Relaxed structures: P4mm PbTiO3(100) on Pm-3m LaAlO3(110)

4 cells of PbTiO3(100) on 3 of LaAlO3(110), with [010] along [001]; the film is strained by −3.1% and −3.1% in the plane and +2.8% along its normal. The learned potential PET-MAD placed the film on the substrate, for up to three pairs of terminations. DFT then relaxed up to 6 Å on each side of the interface, with the rest of the substrate held and the rest of the film rigid, and the same atoms of each slab alone.

The strained slab of P4mm PbTiO3(100) alone (60 O, 20 Pb and 20 Ti atoms), relaxed in r2SCAN+rVV10:
100
Lattice="3.7748 0 0 0 16.0153 0 0 0 32" pbc="T T F"
O 0.013 1.067 7.007
O 0.012 5.093 6.992
O 0.012 9.074 7.008
O 0.012 13.1 6.993
Ti 1.899 0.876 7.248
O 1.9 3.04 7.157
Ti 1.898 4.82 7.235
O 1.9 7.072 7.205
Ti 1.899 8.884 7.248
O 1.9 11.047 7.157
Ti 1.898 12.828 7.235
O 1.9 15.079 7.205
Pb 0.012 6.81 8.876
Pb 0.012 14.818 8.876
Pb 0.011 2.802 9.045
Pb 0.011 10.81 9.044
O 1.9 1.056 9.095
O 1.899 5.009 9.077
O 1.899 9.063 9.095
O 1.899 13.017 9.077
Ti 1.899 0.811 11.125
O 0.012 1.118 11.092
O 1.9 3.053 11.086
Ti 1.898 4.843 11.118
O 0.012 5.103 11.098
O 1.899 7.045 11.1
Ti 1.899 8.819 11.125
O 0.012 9.125 11.092
O 1.9 11.06 11.086
Ti 1.899 12.85 11.118
O 0.012 13.111 11.098
O 1.899 15.053 11.1
O 1.9 1.089 13.083
Pb 0.01 2.687 13.085
O 1.9 5.093 13.083
Pb 0.01 6.691 13.085
O 1.9 9.097 13.083
Pb 0.01 10.694 13.085
O 1.9 13.101 13.083
Pb 0.01 14.698 13.085
Ti 1.899 0.822 15.086
O 0.012 1.141 15.084
O 1.9 3.062 15.087
Ti 1.899 4.826 15.086
O 0.012 5.144 15.084
O 1.9 7.066 15.087
Ti 1.899 8.83 15.086
O 0.012 9.148 15.084
O 1.9 11.069 15.087
Ti 1.899 12.834 15.086
O 0.012 13.152 15.084
O 1.9 15.073 15.087
O 1.9 1.089 17.089
Pb 0.01 2.687 17.091
O 1.9 5.093 17.089
Pb 0.01 6.691 17.091
O 1.9 9.097 17.089
Pb 0.01 10.694 17.091
O 1.9 13.101 17.089
Pb 0.01 14.698 17.091
Ti 1.899 0.822 19.092
O 0.012 1.141 19.09
O 1.9 3.062 19.093
Ti 1.899 4.826 19.092
O 0.012 5.144 19.09
O 1.9 7.066 19.093
Ti 1.899 8.83 19.092
O 0.012 9.148 19.09
O 1.9 11.069 19.093
Ti 1.899 12.834 19.092
O 0.012 13.152 19.09
O 1.9 15.073 19.093
O 1.896 1.089 21.074
Pb 0.014 2.694 21.058
O 1.896 5.093 21.074
Pb 0.014 6.698 21.058
O 1.896 9.096 21.074
Pb 0.014 10.702 21.058
O 1.896 13.1 21.074
Pb 0.014 14.706 21.058
Ti 1.9 0.819 23.121
O 0.01 1.164 23.092
O 1.895 3.042 23.113
Ti 1.9 4.823 23.121
O 0.01 5.168 23.092
O 1.895 7.046 23.113
Ti 1.9 8.827 23.121
O 0.01 9.172 23.092
O 1.895 11.05 23.113
Ti 1.9 12.831 23.121
O 0.01 13.176 23.092
O 1.895 15.053 23.113
O 1.898 1.107 25.011
Pb 0.017 2.538 25.023
O 1.898 5.111 25.011
Pb 0.017 6.542 25.023
O 1.898 9.114 25.011
Pb 0.017 10.546 25.023
O 1.898 13.118 25.011
Pb 0.017 14.549 25.023

The interface (21 Al, 21 La, 123 O, 20 Pb and 20 Ti atoms), relaxed in r2SCAN+rVV10:
205
Lattice="3.7748 0 0 0 16.0153 0 0 0 51.84" pbc="T T F"
O 1.888 4.324 6.734
O 1.888 9.662 6.734
O 1.888 15 6.734
O 0.001 2.529 7.635
O 0.001 7.867 7.635
O 0.001 13.205 7.635
La 0.001 5.275 7.699
La 0.001 10.613 7.699
La 0.001 15.952 7.699
Al 1.889 2.825 7.808
Al 1.889 8.163 7.808
Al 1.889 13.501 7.808
O 1.889 1.278 8.943
O 1.889 6.617 8.943
O 1.889 11.955 8.943
O 1.887 3.895 9.26
O 1.887 9.234 9.26
O 1.887 14.572 9.26
O 0 0.019 10.418
Al 1.888 0.004 10.418
La 3.773 2.647 10.444
Al 1.888 5.342 10.418
O 0 5.357 10.418
La 3.773 7.986 10.444
O 0 10.696 10.418
Al 1.888 10.68 10.418
La 3.773 13.324 10.444
O 1.888 1.38 11.712
O 1.888 6.718 11.712
O 1.888 12.057 11.712
O 1.89 4.064 11.826
O 1.89 9.403 11.826
O 1.89 14.741 11.826
La 0 0 13.094
O 0 2.669 13.094
Al 1.887 2.669 13.094
La 0 5.338 13.094
O 0 8.008 13.094
Al 1.887 8.008 13.094
La 0 10.677 13.094
O 0 13.346 13.094
Al 1.887 13.346 13.094
O 1.887 1.335 14.429
O 1.887 4.004 14.429
O 1.887 6.673 14.429
O 1.887 9.342 14.429
O 1.887 12.011 14.429
O 1.887 14.681 14.429
O 0 0 15.763
Al 1.887 0 15.763
La 0 2.669 15.763
O 0 5.338 15.763
Al 1.887 5.338 15.763
La 0 8.008 15.763
O 0 10.677 15.763
Al 1.887 10.677 15.763
La 0 13.346 15.763
O 1.887 1.335 17.098
O 1.887 4.004 17.098
O 1.887 6.673 17.098
O 1.887 9.342 17.098
O 1.887 12.011 17.098
O 1.887 14.681 17.098
La 0 0 18.433
O 0 2.669 18.433
Al 1.887 2.669 18.433
La 0 5.338 18.433
O 0 8.008 18.433
Al 1.887 8.008 18.433
La 0 10.677 18.433
O 0 13.346 18.433
Al 1.887 13.346 18.433
O 1.888 4.083 19.683
O 1.888 9.421 19.695
O 1.888 14.744 19.702
O 1.888 1.385 19.829
O 1.888 12.072 19.849
O 1.887 6.755 19.864
O 0 0.014 21.128
Al 1.887 -0.002 21.11
La 3.774 2.705 21.055
O 0 5.38 21.069
La 3.774 7.941 21.074
O 0 10.701 21.141
Al 1.887 10.666 21.121
La 3.774 13.325 21.091
Al 1.887 5.335 21.176
O 1.887 3.826 22.199
O 1.888 9.199 22.255
O 1.888 14.543 22.263
O 1.888 1.216 22.627
O 1.888 6.527 22.707
O 1.888 11.896 22.661
Al 1.888 2.798 23.625
Al 1.888 8.111 23.656
Al 1.888 13.485 23.707
La 0.001 0.016 23.836
O 0.001 2.538 23.839
O 0 7.894 23.882
La 0 10.6 23.873
O 0 13.207 23.869
La 0.001 5.377 24.331
O 1.888 4.18 24.789
O 1.888 9.549 24.806
O 1.888 14.978 24.79
Pb 1.89 8.061 26.84
O 0.002 5.182 26.879
O 0.002 1 27.053
Pb 1.89 3.473 27.144
O 0.003 9.351 27.085
Pb 1.887 11.758 27.235
O 0.002 13.209 27.219
Pb 1.89 15.443 27.207
Ti 0.002 5.493 28.796
O 0.002 3.221 28.914
O 1.89 5.151 28.938
O 0.002 7.26 28.904
Ti 0.002 1.402 28.969
O 1.89 9.148 28.959
O 1.89 1.171 29.076
Ti 0.002 9.445 29.059
O 0.003 11.242 29.075
O 1.89 13.107 29.123
Ti 0.002 13.456 29.14
O 0.002 15.24 29.165
Pb 1.89 3.623 30.983
O 0.002 5.244 31.003
Pb 1.89 7.472 31.02
O 0.003 9.168 31.028
O 0.002 1.221 31.051
Pb 1.889 11.534 31.125
O 0.002 13.15 31.093
Pb 1.89 15.64 31.086
O 1.89 1.127 33.029
Ti 0.002 1.445 33.031
O 0.003 3.209 33.032
O 1.89 5.131 33.029
Ti 0.002 5.449 33.031
O 0.003 7.213 33.032
O 1.89 9.135 33.029
Ti 0.002 9.453 33.031
O 0.003 11.217 33.032
O 1.89 13.138 33.029
Ti 0.002 13.457 33.031
O 0.003 15.221 33.032
O 0.003 1.178 35.033
Pb 1.888 3.585 35.035
O 0.003 5.182 35.033
Pb 1.888 7.588 35.035
O 0.003 9.186 35.033
Pb 1.888 11.592 35.035
O 0.003 13.19 35.033
Pb 1.888 15.596 35.035
O 1.89 1.127 37.035
Ti 0.002 1.445 37.037
O 0.003 3.209 37.038
O 1.89 5.131 37.035
Ti 0.002 5.449 37.037
O 0.003 7.213 37.038
O 1.89 9.135 37.035
Ti 0.002 9.453 37.037
O 0.003 11.217 37.038
O 1.89 13.138 37.035
Ti 0.002 13.457 37.037
O 0.003 15.221 37.038
O 0.003 1.178 39.039
Pb 1.888 3.585 39.041
O 0.003 5.182 39.039
Pb 1.888 7.588 39.041
O 0.003 9.186 39.039
Pb 1.888 11.592 39.041
O 0.003 13.19 39.039
Pb 1.888 15.596 39.041
O 1.891 1.153 41.022
Ti 3.774 1.442 40.999
O 0.003 3.222 41.024
O 1.891 5.157 41.022
Ti 3.774 5.446 40.999
O 0.003 7.226 41.024
O 1.891 9.161 41.022
Ti 3.774 9.45 40.999
O 0.003 11.23 41.024
O 1.891 13.164 41.022
Ti 3.774 13.454 40.999
O 0.003 15.234 41.024
O 0.003 1.23 43.026
O 0.003 5.234 43.026
O 0.003 9.238 43.026
O 0.003 13.242 43.026
Pb 1.886 3.49 43.145
Pb 1.886 7.494 43.145
Pb 1.886 11.498 43.145
Pb 1.886 15.501 43.145
Ti 3.773 1.431 44.874
O 0.004 3.224 44.937
Ti 3.773 5.435 44.874
O 0.004 7.228 44.937
Ti 3.773 9.438 44.874
O 0.004 11.232 44.937
Ti 3.773 13.442 44.874
O 0.004 15.236 44.937
O 1.891 1.198 45.124
O 1.891 5.202 45.124
O 1.891 9.206 45.124
O 1.891 13.21 45.124

The strained slab of P4mm PbTiO3(100) alone (60 O, 20 Pb and 20 Ti atoms), relaxed in r2SCAN+rVV10:
100
Lattice="3.7748 0 0 0 16.0153 0 0 0 32" pbc="T T F"
O 0.005 1.171 6.996
Pb 1.893 3.732 6.986
O 0.005 5.176 6.996
Pb 1.893 7.737 6.986
O 0.005 9.179 6.996
Pb 1.893 11.74 6.987
O 0.006 13.183 6.996
Pb 1.892 15.744 6.986
O 1.893 1.103 8.917
Ti 0.005 1.445 8.887
O 0.005 3.234 8.89
O 1.893 5.107 8.918
Ti 0.005 5.449 8.886
O 0.005 7.238 8.889
O 1.893 9.111 8.917
Ti 0.006 9.452 8.887
O 0.005 11.242 8.89
O 1.893 13.115 8.918
Ti 0.006 13.456 8.886
O 0.006 15.246 8.889
O 0.006 1.184 10.938
O 0.006 5.188 10.938
O 0.006 9.192 10.938
O 0.006 13.196 10.938
Pb 1.893 3.571 10.954
Pb 1.893 7.575 10.954
Pb 1.893 11.579 10.954
Pb 1.893 15.583 10.954
O 1.894 1.126 12.918
Ti 0.005 1.445 12.92
O 0.006 3.209 12.921
O 1.894 5.13 12.918
Ti 0.005 5.448 12.92
O 0.006 7.213 12.921
O 1.894 9.134 12.918
Ti 0.005 9.452 12.92
O 0.006 11.216 12.921
O 1.894 13.138 12.918
Ti 0.005 13.456 12.92
O 0.006 15.22 12.921
O 0.006 1.178 14.923
Pb 1.892 3.584 14.925
O 0.006 5.181 14.923
Pb 1.892 7.588 14.925
O 0.006 9.185 14.923
Pb 1.892 11.592 14.925
O 0.006 13.189 14.923
Pb 1.892 15.595 14.925
O 1.894 1.126 16.924
Ti 0.005 1.445 16.926
O 0.006 3.209 16.927
O 1.894 5.13 16.924
Ti 0.005 5.448 16.926
O 0.006 7.213 16.927
O 1.894 9.134 16.924
Ti 0.005 9.452 16.926
O 0.006 11.216 16.927
O 1.894 13.138 16.924
Ti 0.005 13.456 16.926
O 0.006 15.22 16.927
O 0.006 1.178 18.929
Pb 1.892 3.584 18.93
O 0.006 5.181 18.929
Pb 1.892 7.588 18.93
O 0.006 9.185 18.929
Pb 1.892 11.592 18.93
O 0.006 13.189 18.929
Pb 1.892 15.595 18.93
O 1.895 1.152 20.911
Ti 0.003 1.442 20.888
O 0.007 3.222 20.913
O 1.895 5.156 20.911
Ti 0.003 5.445 20.888
O 0.007 7.226 20.913
O 1.895 9.16 20.911
Ti 0.003 9.449 20.888
O 0.007 11.229 20.913
O 1.895 13.164 20.911
Ti 0.003 13.453 20.888
O 0.007 15.233 20.913
O 0.006 1.23 22.916
O 0.006 5.234 22.916
O 0.006 9.237 22.916
O 0.006 13.241 22.916
Pb 1.889 3.489 23.034
Pb 1.889 7.493 23.034
Pb 1.889 11.497 23.034
Pb 1.889 15.501 23.034
Ti 0.002 1.43 24.764
O 0.008 3.224 24.826
Ti 0.002 5.434 24.764
O 0.008 7.227 24.826
Ti 0.002 9.438 24.764
O 0.008 11.231 24.826
Ti 0.002 13.442 24.764
O 0.008 15.235 24.826
O 1.894 1.198 25.013
O 1.894 5.201 25.013
O 1.894 9.205 25.013
O 1.894 13.209 25.013
